Relaxed surfaces of MoS2 (P63/mmc)

Miller indices refer to the conventional cell with roughly a = 3.2 Å, c = 12.3 Å. A slab's termination, or an adsorbate's site, needn't be the most stable one. Unless it was free, the lattice is the bulk crystal's, which may come from another functional.

A (10-11) slab (20 Mo and 40 S atoms), relaxed in r2SCAN+D4 with the first 22 atoms held:
60
Lattice="6.3483 0 0 1.5871 12.7838 0 0 0 28.0029" pbc="T T F"
Mo 1.587 1.669 11.651
Mo 4.761 1.669 11.651
S 1.587 12.739 12.212
S 4.761 12.739 12.212
S 1.587 6.248 12.659
S 4.761 6.248 12.659
S 3.174 2.989 12.88
S 6.348 2.989 12.88
S 1.587 9.282 13.327
S 4.761 9.282 13.327
Mo 3.174 7.568 13.888
Mo 6.348 7.568 13.888
Mo 3.174 1.078 14.335
Mo 6.348 1.078 14.335
S 3.174 12.148 14.896
S 6.348 12.148 14.896
S 3.174 5.657 15.344
S 6.348 5.657 15.344
S 1.587 2.398 15.564
S 4.761 2.398 15.564
S 3.174 8.691 16.012
S 6.348 8.691 16.012
S 3.089 2.778 6.928
S 6.431 2.779 6.931
S 4.762 9.164 6.97
S 1.579 7.406 7.358
S 1.596 10.441 7.994
Mo 6.4 8.733 8.522
Mo 3.122 8.769 8.528
Mo 3.052 2.28 8.987
Mo 6.47 2.276 8.988
S 4.759 0.61 9.423
S 1.589 0.489 9.458
S 3.178 6.857 9.943
S 6.34 6.847 9.961
S 4.763 3.586 10.103
S 1.586 3.679 10.186
S 3.178 9.873 10.627
S 6.347 9.874 10.607
Mo 1.587 8.152 11.226
Mo 4.762 8.163 11.19
Mo 1.587 6.98 16.565
Mo 4.761 6.973 16.59
Mo 1.588 0.501 17.02
Mo 4.761 0.467 17.011
S 1.625 11.508 17.569
S 4.724 11.502 17.571
S 1.586 5.003 17.925
S 4.761 5.098 18.191
S 3.213 1.819 18.298
S 6.311 1.82 18.296
S 1.586 8.194 18.642
S 4.76 7.996 18.839
Mo 2.974 6.389 19.211
Mo 6.547 6.389 19.212
Mo 1.586 12.673 19.542
Mo 4.765 12.67 19.542
S 6.352 11.416 20.63
S 1.587 5.954 21.045
S 1.589 0.474 21.092

A (10-13) slab (20 Mo and 40 S atoms), relaxed in r2SCAN+D4 with the first 22 atoms held:
60
Lattice="6.3483 0 0 1.5871 14.9625 0 0 0 26.0484" pbc="T T F"
S 1.587 14.823 11.877
S 4.761 14.823 11.877
Mo 1.587 5.288 12.168
Mo 4.761 5.288 12.168
S 3.174 7.089 12.26
S 6.348 7.089 12.26
S 3.174 10.716 12.459
S 6.348 10.716 12.459
Mo 1.587 12.517 12.55
Mo 4.761 12.517 12.55
S 1.587 2.982 12.841
S 4.761 2.982 12.841
S 3.174 13.308 14.171
S 6.348 13.308 14.171
Mo 3.174 3.773 14.462
Mo 6.348 3.773 14.462
S 1.587 5.574 14.553
S 4.761 5.574 14.553
S 1.587 9.2 14.753
S 4.761 9.2 14.753
Mo 3.174 11.002 14.844
Mo 6.348 11.002 14.844
S 3.174 8.291 6.082
S 4.761 1.693 6.485
S 6.348 9.837 7.164
Mo 1.583 8.276 7.734
Mo 4.766 8.276 7.734
S 3.174 13.93 7.775
S 6.348 13.667 7.892
Mo 3.375 0.598 8.021
Mo 6.147 0.598 8.02
S 1.547 6.024 8.202
S 4.801 6.024 8.202
S 1.587 1.433 9.437
S 4.761 1.408 9.728
Mo 3.174 6.794 9.87
Mo 6.348 6.829 9.891
S 1.628 8.657 9.993
S 4.721 8.658 9.993
S 1.611 12.249 10.161
S 4.737 12.249 10.161
Mo 3.174 14.066 10.241
Mo 6.348 14.031 10.265
S 3.175 4.496 10.54
S 6.348 4.513 10.539
S 6.349 1.393 15.105
S 3.174 1.44 15.189
S 1.576 11.755 16.494
S 4.772 11.755 16.494
Mo 1.492 2.264 16.693
Mo 4.856 2.265 16.693
S 3.174 3.975 16.898
S 6.348 4.072 16.92
S 3.174 7.684 16.959
Mo 1.632 9.449 17.109
Mo 4.716 9.449 17.109
S 6.348 8.339 18.288
S 1.087 0.956 18.486
S 5.262 0.956 18.485
S 3.174 10.233 18.698

A (10-17) slab (32 Mo and 64 S atoms), relaxed in r2SCAN+D4:
96
Lattice="6.3483 0 0 1.5871 22.9375 0 0 0 26.4126" pbc="T T F"
S 4.772 13.349 6.509
S 1.1 2.986 7.159
S 5.261 2.985 7.159
S 1.594 22.427 7.216
S 4.768 22.499 7.282
S 3.136 10.415 7.498
S 6.408 10.415 7.498
Mo 3.174 12.66 7.991
Mo 6.37 12.66 7.99
S 1.598 14.309 8.1
Mo 1.496 1.026 8.193
Mo 4.866 1.026 8.193
S 3.183 20.041 8.721
S 6.354 20.041 8.721
S 1.598 8.071 9.02
S 4.771 8.056 9.011
Mo 4.772 10.433 9.332
Mo 1.598 10.453 9.37
Mo 1.594 21.637 9.561
Mo 4.768 21.626 9.57
S 3.181 1.11 9.903
S 6.355 1.125 9.999
S 3.231 12.085 10.203
S 6.313 12.085 10.202
S 1.594 17.681 10.185
S 4.768 17.679 10.186
S 3.185 5.743 10.528
S 6.359 5.742 10.528
Mo 3.185 8.129 10.823
Mo 6.359 8.129 10.822
Mo 3.18 19.29 11.005
Mo 6.356 19.29 11.005
S 3.182 21.661 11.36
S 6.354 21.661 11.36
S 1.597 9.737 11.65
S 4.772 9.737 11.629
S 3.181 15.356 11.688
S 6.356 15.356 11.688
S 1.598 3.451 12.046
S 4.771 3.45 12.046
Mo 1.598 5.829 12.334
Mo 4.772 5.829 12.334
Mo 1.595 16.975 12.486
Mo 4.769 16.972 12.487
S 4.768 19.349 12.803
S 1.594 19.352 12.806
S 3.185 7.445 13.126
S 6.359 7.444 13.124
S 1.595 13.058 13.207
S 4.769 13.059 13.21
S 3.185 1.151 13.528
S 6.359 1.154 13.531
Mo 3.185 3.528 13.847
Mo 6.359 3.531 13.846
Mo 3.182 14.674 13.999
Mo 6.356 14.674 14
S 3.181 17.052 14.287
S 6.357 17.053 14.287
S 1.598 5.147 14.646
S 4.771 5.147 14.645
S 3.183 10.766 14.684
S 6.356 10.766 14.705
S 3.184 21.779 14.974
S 6.36 21.779 14.974
Mo 1.599 1.213 15.329
Mo 4.771 1.213 15.329
Mo 1.595 12.374 15.511
Mo 4.769 12.375 15.512
S 1.595 14.761 15.805
S 4.769 14.762 15.806
S 3.185 2.822 16.149
S 6.359 2.824 16.147
S 1.549 8.418 16.132
S 4.816 8.418 16.132
S 4.772 19.378 16.337
S 1.598 19.394 16.432
Mo 1.598 21.815 16.764
Mo 4.772 21.804 16.773
Mo 3.182 10.051 16.965
Mo 6.356 10.071 17.003
S 3.182 12.433 17.314
S 6.357 12.448 17.323
S 1.596 0.463 17.613
S 4.773 0.463 17.613
Mo 3.282 19.479 18.143
Mo 6.261 19.479 18.143
S 3.182 6.195 18.235
Mo 1.606 7.844 18.344
Mo 4.759 7.844 18.345
S 1.644 10.089 18.836
S 4.721 10.089 18.836
S 1.598 20.944 19.053
S 4.772 21.016 19.12
S 3.677 17.521 19.181
S 5.865 17.521 19.181
S 6.356 7.156 19.827

A (10-16) slab (28 Mo and 56 S atoms), relaxed in r2SCAN+D4:
84
Lattice="6.3483 0 0 0 20.6857 0 0 0 26.4583" pbc="T T F"
S 1.691 3.109 6.934
S 4.662 3.109 6.934
S 3.177 11.179 7.122
S 3.176 20.363 7.206
S 0.002 20.475 7.26
Mo 1.706 1.313 8.072
Mo 4.647 1.313 8.072
S 1.549 8.335 8.377
S 4.805 8.335 8.377
S 0.003 12.28 8.647
Mo 1.582 10.614 8.675
Mo 4.772 10.614 8.675
S 1.583 18.099 8.876
S 4.769 18.099 8.876
Mo 0.002 19.74 9.618
Mo 3.176 19.735 9.62
S 0.002 1.513 9.775
S 3.177 1.518 9.894
S 0.003 6.141 10.091
S 3.177 6.123 10.082
Mo 0.003 8.543 10.24
Mo 3.177 8.519 10.2
S 0.002 15.844 10.5
S 3.176 15.845 10.497
S 1.628 10.239 10.931
S 4.726 10.239 10.931
Mo 1.588 17.507 11.208
Mo 4.764 17.507 11.208
S 1.584 19.897 11.403
S 4.769 19.897 11.403
S 1.59 3.959 11.763
S 4.764 3.959 11.763
Mo 1.59 6.351 11.883
Mo 4.764 6.351 11.883
S 1.589 13.626 12.157
S 4.764 13.626 12.157
S 0.003 8.017 12.574
S 3.177 8.018 12.552
Mo 0.002 15.295 12.843
Mo 3.176 15.295 12.842
S 0.002 17.686 13
S 3.176 17.688 12.996
S 0.003 1.773 13.394
S 3.177 1.769 13.397
Mo 0.003 4.164 13.551
Mo 3.177 4.162 13.552
S 0.002 11.44 13.843
S 3.176 11.44 13.821
S 1.591 5.831 14.237
S 4.763 5.831 14.237
Mo 1.59 13.107 14.512
Mo 4.763 13.107 14.512
S 1.589 15.499 14.631
S 4.763 15.499 14.631
S 1.584 20.246 14.99
S 4.77 20.246 14.99
Mo 1.589 1.951 15.186
Mo 4.765 1.951 15.186
S 1.551 9.219 15.465
S 4.802 9.219 15.465
S 0.003 3.615 15.894
S 3.177 3.611 15.896
Mo 0.002 10.94 16.195
Mo 3.176 10.915 16.155
S 0.002 13.335 16.312
S 3.176 13.318 16.304
S 3.177 17.939 16.5
S 0.003 17.944 16.619
Mo 0.003 20.403 16.776
Mo 3.177 20.408 16.773
S 1.584 1.358 17.518
S 4.77 1.358 17.518
S 3.176 7.179 17.75
Mo 1.597 8.845 17.721
Mo 4.755 8.845 17.721
S 1.63 11.125 18.018
S 4.722 11.124 18.018
Mo 1.707 18.144 18.322
Mo 4.647 18.144 18.322
S 0.003 19.669 19.133
S 3.177 19.78 19.187
S 0.002 8.281 19.275
S 1.692 16.349 19.459
S 4.663 16.349 19.459

A (10-16) slab (14 Mo and 28 S atoms), relaxed in r2SCAN+D4:
42
Lattice="3.1741 0 0 0 20.6857 0 0 0 25.9053" pbc="T T F"
S 0 1.892 7.271
S 1.587 5.806 7.316
S 1.587 14.859 7.425
Mo 0 4.168 7.699
S 0 11.509 7.798
Mo 1.587 13.11 8.607
S 1.587 20.296 8.935
Mo 1.587 2.002 9.118
S 1.587 9.242 9.494
S 0 3.709 9.901
Mo 0 10.898 10.202
S 0 13.368 10.369
S 0 18.069 10.6
Mo 0 20.472 10.737
S 0 7.042 11.157
S 1.587 1.437 11.453
Mo 1.587 8.711 11.842
S 1.587 11.104 11.986
S 1.587 15.882 12.271
Mo 1.587 18.275 12.396
S 1.587 4.859 12.827
S 0 19.938 13.078
Mo 0 6.522 13.509
S 0 8.915 13.634
S 0 13.693 13.919
Mo 0 16.086 14.064
S 0 2.674 14.452
S 1.587 17.755 14.748
Mo 1.587 4.325 15.169
S 1.587 6.728 15.305
S 1.587 11.429 15.536
Mo 1.587 13.899 15.703
S 1.587 0.402 16.004
S 0 15.555 16.411
Mo 0 2.109 16.788
S 0 4.501 16.97
Mo 0 11.687 17.299
S 1.587 13.288 18.108
Mo 1.587 20.629 18.207
S 0 9.938 18.48
S 1.587 2.219 18.634
S 0 18.991 18.589

A (10-11) slab (10 Mo and 20 S atoms), relaxed in r2SCAN+D4:
30
Lattice="3.1741 0 0 1.5871 12.7838 0 0 0 27.7823" pbc="T T F"
S 3.174 2.802 6.723
S 1.587 9.893 7.16
Mo 3.174 8.908 8.523
Mo 3.174 2.31 8.773
S 1.587 0.576 9.217
S 3.174 6.906 9.679
S 1.587 3.669 9.934
S 3.174 9.998 10.49
Mo 1.587 8.193 11.008
Mo 1.587 1.7 11.431
S 1.587 12.772 11.966
S 1.587 6.261 12.422
S 3.174 3.01 12.663
S 1.587 9.282 13.153
Mo 3.174 7.561 13.681
Mo 3.174 1.086 14.102
S 3.174 12.148 14.63
S 3.174 5.636 15.119
S 1.587 2.385 15.36
S 3.174 8.658 15.816
Mo 1.587 6.946 16.351
Mo 1.587 0.453 16.775
S 1.587 11.431 17.292
S 1.587 4.977 17.849
S 3.174 1.74 18.103
S 1.587 8.07 18.565
Mo 3.174 6.336 19.009
Mo 1.587 12.522 19.259
S 3.174 11.537 20.622
S 3.174 5.844 21.059

A (21-31) slab (24 Mo and 48 S atoms), relaxed in r2SCAN+D4:
72
Lattice="8.398 0 0 2.9993 12.5279 0 0 0 26.9197" pbc="T T F"
S 6.816 9.352 6.56
S 2.113 3.08 6.659
S 5.816 1.426 7.985
Mo 4.018 2.948 8.005
Mo 8.555 9.224 7.967
S 5.832 4.427 8.255
S 4.313 7.658 8.268
S 4.311 10.659 8.537
Mo 1.382 2.863 8.874
Mo 6.197 9.122 8.856
S 9.559 7.514 9.121
S 2.997 1.193 9.19
S 9.567 10.664 9.435
S 2.994 4.45 9.491
Mo 3.076 9.041 9.689
Mo 6.556 2.777 9.832
S 8.408 1.233 9.983
S 8.407 4.261 10.259
S 6.638 7.376 10.342
S 6.639 10.564 10.637
Mo 8.42 8.941 10.819
Mo 3.587 2.671 10.979
S 5.421 1.121 11.148
S 3.602 7.358 11.319
S 5.419 4.167 11.426
S 3.602 10.411 11.591
Mo 8.971 2.583 11.948
Mo 5.411 8.847 11.854
S 2.361 1.008 12.213
S 9.013 7.232 12.384
S 2.362 4.085 12.491
S 9.013 10.341 12.667
Mo 2.406 8.758 12.854
Mo 6.002 2.486 13.026
S 7.8 0.905 13.198
S 5.997 7.14 13.441
S 7.799 4.01 13.479
S 5.996 10.244 13.722
Mo 7.795 8.663 13.894
Mo 2.993 2.392 14.066
S 4.784 0.808 14.253
S 3.037 7.064 14.429
S 4.784 3.918 14.535
S 3.037 10.141 14.707
Mo 4.826 8.566 14.972
Mo 8.386 2.302 15.066
S 1.797 0.738 15.329
S 8.377 6.982 15.493
S 1.797 3.791 15.601
S 8.375 10.029 15.772
Mo 10.209 8.478 15.941
Mo 5.377 2.208 16.101
S 7.158 0.585 16.283
S 7.159 3.774 16.578
S 5.389 6.888 16.661
S 5.388 9.916 16.936
Mo 7.24 8.372 17.088
Mo 2.323 2.108 17.231
S 2.405 6.699 17.428
S 4.229 0.486 17.485
S 2.401 9.956 17.729
S 4.237 3.635 17.799
Mo 4.017 8.287 18.046
Mo 7.6 2.027 18.064
S 1.088 0.49 18.382
S 1.086 3.492 18.652
S 7.965 6.722 18.665
Mo 9.779 8.202 18.915
S 7.98 9.723 18.935
Mo 5.242 1.926 18.953
S 3.286 8.07 20.261
S 6.98 1.798 20.36

A (21-32) slab (24 Mo and 48 S atoms), relaxed in r2SCAN+D4:
72
Lattice="8.398 0 0 -2.3994 12.6565 0 0 0 26.7102" pbc="T T F"
S 1.414 9.411 6.281
S 2.126 2.959 6.889
Mo 3.16 9.158 7.667
S -1.087 7.558 7.845
S 5.826 1.189 8.073
Mo 4.031 2.702 8.218
S -1.094 10.541 8.359
Mo 0.787 8.988 8.541
S 5.836 4.165 8.597
S 4.153 7.353 8.671
Mo 1.388 2.552 9.074
S 3 0.86 9.256
S 4.164 10.468 9.252
Mo 6.071 8.826 9.364
S 3.003 4.074 9.825
S 1.232 7.121 9.873
S 0.017 0.836 10.047
Mo 6.562 2.384 10.023
S 1.234 10.265 10.444
Mo 3.016 8.635 10.483
S 0.014 3.831 10.573
S 6.593 7.009 10.845
S 5.428 0.625 11.2
Mo 3.594 2.183 11.163
S -1.803 10.031 11.376
Mo 0.004 8.452 11.508
S 5.428 3.638 11.729
S 3.609 6.802 11.902
Mo 0.579 2.018 12.118
S 2.365 0.425 12.252
S 3.61 9.872 12.444
Mo 5.401 8.279 12.495
S 2.368 3.468 12.786
S 0.591 6.617 12.945
S 7.807 0.242 13.223
Mo 6.008 1.829 13.185
Mo 2.389 8.098 13.526
S 0.591 9.686 13.487
S -0.591 3.31 13.765
S 6.03 6.46 13.924
Mo 2.997 1.649 14.215
S 4.788 0.055 14.267
S 6.033 9.503 14.458
Mo -0.579 7.909 14.593
S 4.789 3.125 14.808
S 2.97 6.29 14.981
Mo -0.004 1.476 15.202
S -0.596 12.552 15.334
Mo 4.804 7.744 15.548
S 2.97 9.302 15.51
S 1.805 2.918 15.865
S -0.014 6.096 16.138
Mo 5.381 1.292 16.227
S 4.764 12.318 16.266
Mo 1.836 7.543 16.688
S -0.017 9.091 16.663
S 7.166 2.806 16.837
S 5.395 5.854 16.885
Mo 2.327 1.101 17.346
S 5.398 9.067 17.454
S 1.835 12.115 17.458
Mo -1.388 7.375 17.636
S 4.245 2.574 18.039
S 2.562 5.762 18.113
Mo 7.611 0.939 18.169
S -1.306 12.042 18.352
Mo 4.367 7.225 18.492
S 2.572 8.738 18.637
S 1.087 2.369 18.865
Mo 5.238 0.769 19.043
S 6.272 6.969 19.822
S 6.984 0.516 20.429

A (21-33) slab (24 Mo and 48 S atoms), relaxed in r2SCAN+D4:
72
Lattice="8.398 0 0 0.5999 12.8679 0 0 0 26.092" pbc="T T F"
S 2.129 2.858 6.435
S 1.42 9.314 6.366
S 5.821 0.979 7.476
Mo 4.032 2.486 7.741
Mo 3.164 8.934 7.725
S 7.313 7.336 7.767
S 5.84 3.904 8.237
S 7.303 10.265 8.536
S 2.993 0.567 8.613
Mo 1.384 2.271 8.58
S 4.157 7.055 8.579
Mo 0.788 8.699 8.581
S 8.416 0.469 9.399
Mo 6.075 8.469 9.39
S 4.168 10.106 9.416
Mo 6.56 2.007 9.513
S 3.004 3.715 9.46
S 1.233 6.729 9.755
S 8.409 3.407 10.185
S 5.428 0.154 10.534
Mo 3.017 8.184 10.49
Mo 3.594 1.713 10.628
S 1.234 9.815 10.58
S 6.595 6.535 10.716
S 5.426 3.116 11.315
Mo 8.404 7.919 11.495
S 6.597 9.503 11.496
Mo 0.579 1.467 11.567
S 2.967 12.739 11.568
S 3.61 6.241 11.754
S 2.367 2.857 12.354
Mo 5.402 7.664 12.466
S 3.609 9.257 12.547
S 8.404 12.474 12.523
Mo 6.007 1.191 12.613
S 0.593 5.972 12.776
S 7.805 2.618 13.316
Mo 2.391 7.398 13.479
S 5.389 12.201 13.545
Mo 2.996 0.925 13.626
S 0.594 8.983 13.569
S 6.031 5.733 13.738
S 4.788 2.348 14.338
Mo 7.819 7.122 14.525
S 6.031 8.718 14.524
Mo 8.392 0.671 14.597
S 2.401 11.954 14.596
S 2.972 5.474 14.777
S 1.803 2.054 15.376
Mo 4.804 6.876 15.464
S 7.764 11.643 15.512
Mo 5.381 0.405 15.602
S 2.97 8.436 15.558
S 8.387 5.183 15.907
S 7.165 1.861 16.337
S 5.394 4.874 16.632
Mo 1.838 6.582 16.579
Mo 2.323 0.12 16.702
S 8.38 8.12 16.693
S 4.83 11.351 16.676
S 4.241 1.535 17.513
Mo 7.014 6.318 17.512
S 5.405 8.023 17.479
Mo 8.21 12.758 17.511
S 1.695 11.192 17.556
S 2.558 4.686 17.855
S 1.085 1.253 18.325
Mo 4.366 6.104 18.351
Mo 5.834 12.524 18.367
S 2.577 7.611 18.616
S 6.269 5.732 19.657
S 7.578 12.143 19.726
